Relaxed surfaces of GaIn3Zn4As4Te4 (P1)

Miller indices refer to the conventional cell with roughly a = 12.1 Å, b = 6.0 Å, c = 7.4 Å, alpha = 114.1°, beta = 114.1°, gamma = 90.0°. A slab's termination, or an adsorbate's site, needn't be the most stable one. Unless it was free, the lattice is the bulk crystal's, which may come from another functional.

A (2-10) slab (12 As, 3 Ga, 9 In, 12 Te and 12 Zn atoms), relaxed in r2SCAN+rVV10 with the first 16 atoms held:
48
Lattice="7.38 0 0 -2.5027 13.9221 0 0 0 25.3422" pbc="T T F"
Zn 0.072 10.318 11.436
As -0.04 2.518 11.512
Zn 5.035 3.271 11.507
As 2.4 9.639 11.46
Te 5 5.967 11.662
Te -0.082 12.999 11.727
Ga 7.309 0.106 11.797
In 2.368 7.065 11.791
In 3.615 10.587 13.54
In 1.133 3.55 13.591
Te -1.168 9.431 13.66
Te 3.805 2.57 13.799
As 3.67 13.176 13.766
As 1.182 6.122 13.897
Zn -1.149 6.751 13.906
Zn 1.333 13.809 13.867
As 4.985 6.213 6.973
As 0.072 12.971 7.082
Te 0.134 2.57 7.167
Te 2.415 9.639 7.237
Zn 0.53 0.072 7.814
Zn 2.92 7.123 7.779
In 5.061 3.79 7.886
Ga 0.129 10.741 7.971
In 6.07 7.077 9.189
In 3.602 0.052 9.267
Te 1.271 5.912 9.425
Zn 1.217 3.187 9.523
As -1.32 9.659 9.537
Zn 3.692 10.269 9.499
As 3.587 2.621 9.649
Te 3.749 12.969 9.569
As -0.105 13.093 15.714
As 4.829 5.989 15.753
Zn -2.463 13.747 15.795
Zn 2.491 6.693 15.873
Te 2.535 9.423 15.911
Te -0.025 2.539 15.984
Ga 4.866 3.586 16.119
In -0.09 10.523 16.134
In 3.916 0.346 17.417
Zn 1.766 3.656 17.541
In -1.082 7.219 17.478
Zn 4.192 10.552 17.583
Te 3.842 13.063 18.144
As 3.901 2.808 18.2
Te 1.389 6.126 18.233
As -1.128 9.642 18.364

A (2-10) slab (12 As, 3 Ga, 9 In, 12 Te and 12 Zn atoms), relaxed in r2SCAN+rVV10 with the first 16 atoms held:
48
Lattice="7.38 0 0 -2.5027 13.9221 0 0 0 25.3942" pbc="T T F"
In 3.615 10.587 11.436
In 1.133 3.55 11.486
Te -1.168 9.431 11.556
Te 3.805 2.57 11.695
As 3.67 13.176 11.662
As 1.182 6.122 11.793
Zn -1.149 6.751 11.802
Zn 1.333 13.809 11.763
As -0.057 13.129 13.622
Zn -2.384 13.808 13.598
As 4.883 6.007 13.674
Zn 2.579 6.76 13.668
Te 2.544 9.456 13.824
Te -0.037 2.567 13.888
Ga 4.853 3.596 13.958
In -0.089 10.555 13.952
As 3.794 2.867 7.133
As -1.138 9.842 7.051
Te 1.372 5.937 7.199
Te 3.884 13.026 7.359
In -0.929 7.417 7.716
In 3.985 0.453 7.809
Zn 4.109 10.38 7.936
Zn 1.625 3.348 7.971
Zn -0.005 10.269 9.177
Zn 4.965 3.238 9.253
As -0.072 2.505 9.421
As 2.357 9.624 9.358
Te 4.981 5.927 9.584
Te -0.091 12.954 9.638
Ga 7.303 0.084 9.67
In 2.351 7.034 9.65
In 3.653 0.117 15.741
In 6.042 7.023 15.783
Te 3.747 12.876 15.799
As 3.676 2.721 15.909
Te 1.325 6.013 15.923
As -1.312 9.605 16.04
Zn 1.307 3.318 16.216
Zn 3.705 10.192 16.215
Zn 5.352 3.481 17.442
Zn 0.44 10.33 17.488
Ga 2.777 7.413 17.613
In 0.342 0.468 17.657
Te 4.933 6.067 18.236
Te 0.184 12.961 18.204
As 0.119 2.9 18.317
As 2.57 9.642 18.307

A (40-3) slab (20 As, 5 Ga, 15 In, 20 Te and 20 Zn atoms), relaxed in r2SCAN+rVV10 with the first 16 atoms held:
80
Lattice="6.0341 0 0 -0.0683 34.0379 0 0 0 23.2147" pbc="T T F"
In 2.95 19.059 11.438
In 2.976 1.94 11.451
As 4.45 12.658 11.494
As 4.36 29.834 11.518
In 3.208 14.933 11.623
As 4.635 17.101 11.64
Te 4.556 21.403 11.616
Zn 2.737 23.4 11.598
Te 4.302 25.596 11.626
Ga 3.179 31.953 11.627
As 4.541 33.964 11.618
Te 4.446 4.37 11.706
Zn 2.763 6.481 11.652
Te 4.479 8.557 11.723
Zn 2.963 10.771 11.777
Zn 2.918 27.901 11.759
As 4.527 25.367 7.007
Te 4.493 4.38 7.118
As 4.536 8.559 7.068
As 4.761 12.593 7.135
As 4.847 29.77 7.118
Te 4.687 0.165 7.163
Te 4.576 17.143 7.175
Te 4.612 21.319 7.273
In 3.528 27.624 7.733
Ga 3.573 10.615 7.807
In 3.431 14.687 7.764
In 3.435 31.781 7.766
Zn 3.249 2.236 7.891
Zn 3.327 6.641 7.88
Zn 3.207 19.243 7.938
Zn 3.276 23.527 7.912
In 5.97 8.404 9.242
In 5.905 25.299 9.224
As 1.403 2.044 9.377
In 0.141 4.323 9.394
Zn 5.725 12.725 9.409
As 1.329 19.187 9.392
Ga 0.136 21.312 9.419
Zn 5.669 29.81 9.447
As 1.611 6.454 9.52
Te 1.538 10.758 9.498
Te 1.263 14.955 9.493
Zn 5.867 17.274 9.537
As 1.513 23.307 9.506
Zn 5.92 0.152 9.557
Te 1.364 27.738 9.558
Te 1.356 31.939 9.609
As 1.33 6.424 13.63
As 1.357 23.276 13.611
As 1.497 10.589 13.702
In 5.919 12.64 13.667
As 1.508 27.73 13.715
In 5.903 29.752 13.653
Te 1.505 32.09 13.718
Zn 5.712 0.05 13.829
Te 1.355 2.216 13.779
Ga 0.181 8.556 13.808
Te 1.407 15.04 13.824
Te 1.451 19.189 13.845
In 0.121 25.547 13.826
Zn 5.683 17.139 13.867
Zn 5.921 4.48 14.019
Zn 5.922 21.37 13.998
In 3.283 6.247 15.289
Zn 3.237 10.728 15.304
In 3.267 23.13 15.309
Ga 3.605 19.123 15.435
Zn 3.216 27.741 15.356
In 3.63 2.12 15.512
Zn 3.454 15.203 15.461
Zn 3.47 32.147 15.458
Te 4.672 8.636 15.99
Te 4.483 12.855 16.096
As 4.693 17.123 16.084
As 4.694 21.162 16.107
Te 4.483 25.571 16.14
Te 4.532 29.834 16.124
As 4.787 33.993 16.1
As 4.754 4.36 16.175

A (02-3) slab (20 As, 5 Ga, 15 In, 20 Te and 20 Zn atoms), relaxed in r2SCAN+rVV10 with the first 16 atoms held:
80
Lattice="12.0704 0 0 -6.0039 17.0637 0 0 0 23.1839" pbc="T T F"
Zn -3.077 10.837 11.443
Zn 3.067 10.808 11.426
Te 4.442 4.227 11.532
Te -1.54 4.387 11.489
Zn 2.837 6.379 11.546
Te -1.622 8.564 11.544
In 3.311 14.916 11.545
As 10.74 0.014 11.554
As 4.576 0.119 11.582
Zn 8.807 6.451 11.603
As 4.617 12.67 11.603
In -2.786 14.966 11.608
Te 4.467 8.514 11.699
As -1.544 12.695 11.712
Ga 3 1.959 11.758
In 9.039 1.963 11.755
As -1.181 4.299 7.041
As 4.672 4.439 7.102
Te 4.472 8.45 7.147
Te -1.537 8.612 7.086
Te -1.457 12.843 7.094
As -1.253 17.015 7.103
As 4.886 16.965 7.079
Te 4.711 12.786 7.277
In 9.705 2.082 7.673
In 3.596 2.151 7.712
Zn 3.578 15.129 7.784
Zn -2.551 15.151 7.767
In 9.36 6.151 7.914
Zn 3.336 10.686 7.906
Zn -2.795 10.78 7.877
Ga 3.317 6.184 7.965
Zn -0.018 4.356 9.203
Zn 5.913 4.408 9.222
Zn 11.785 0.005 9.332
In 0.218 8.513 9.334
Zn 5.654 0.091 9.356
Te 7.424 2.171 9.396
In 6.211 8.555 9.416
Te -4.596 14.93 9.422
Te 1.477 15.086 9.372
As 1.503 6.257 9.507
As 1.605 10.687 9.503
As 7.55 10.78 9.499
In -0.055 12.692 9.548
Te 1.436 2.11 9.566
As 7.434 6.279 9.603
Ga 6.016 12.664 9.582
Zn -0.043 0.158 13.629
Zn 5.904 0.182 13.636
Te 7.46 10.603 13.648
As 1.526 2.01 13.693
As 1.657 6.404 13.664
As 7.59 6.484 13.702
Te 1.491 10.776 13.651
Te 1.377 14.956 13.667
As 7.466 2.034 13.838
In 0.203 4.265 13.783
In 6.183 4.298 13.84
Zn 5.796 12.71 13.752
Zn -0.282 12.806 13.798
Te -4.619 14.894 13.799
Ga 6.023 8.314 13.943
In -0.023 8.354 13.96
Zn 3.293 2.112 15.275
Zn 9.32 2.195 15.305
Zn 3.422 6.51 15.271
Zn 9.364 6.615 15.306
In 3.676 10.571 15.427
Ga -2.538 14.758 15.368
In 3.535 14.782 15.428
In -2.451 10.644 15.472
Te 10.758 0.138 16.009
Te -1.51 4.342 16.035
As 4.805 8.333 16.034
Te -1.408 17.008 15.989
Te 4.509 4.238 16.12
As 4.925 12.744 16.066
As -1.271 12.886 16.06
As -1.378 8.416 16.191

A (21-1) slab (12 As, 3 Ga, 9 In, 12 Te and 12 Zn atoms), relaxed in r2SCAN+rVV10 with the first 16 atoms held:
48
Lattice="7.39 0 0 -2.5139 13.8957 0 0 0 25.3989" pbc="T T F"
Zn -0.121 10.498 11.438
Te 4.855 0.93 11.516
Zn 4.817 3.627 11.521
Te 0.051 7.813 11.579
As 4.954 11.159 11.725
As 2.518 4.372 11.772
Ga 2.541 6.8 11.81
In -2.416 13.752 11.809
Zn 1.318 3.401 13.64
Zn 3.704 10.264 13.586
Te 1.219 11.255 13.658
Te 6.147 4.212 13.798
As 3.536 7.853 13.759
As 1.144 1.002 13.89
In 6.004 7.052 13.923
In 3.602 0.191 13.961
As 4.803 0.675 7.031
Te 2.344 4.359 7.159
As -0.177 7.826 7.154
Te 4.933 11.202 7.223
Zn 4.364 13.733 7.806
In 4.808 3.073 7.916
Zn 1.877 6.867 7.859
Ga -0.167 10.037 8.001
Zn 1.313 13.8 9.113
Zn -1.092 6.919 9.211
Te 1.298 0.838 9.426
As 1.099 11.387 9.522
In 1.154 3.683 9.643
As 6.084 4.518 9.636
Te 3.701 7.69 9.57
In 3.558 10.53 9.615
Te 2.533 4.388 15.828
Zn 2.429 7.102 15.796
Te 4.838 11.403 15.76
Zn -0.017 0.221 15.878
As 5.029 0.904 16.03
As 0.066 7.706 15.998
Ga 4.995 3.337 16.12
In 0.046 10.309 16.135
Zn 5.948 6.57 17.446
Zn 1.056 13.615 17.503
In 0.697 3.274 17.615
In 3.162 10.278 17.69
Te 1.199 0.647 18.241
As 5.818 4.29 18.208
Te 3.618 7.61 18.163
As 0.959 11.369 18.365
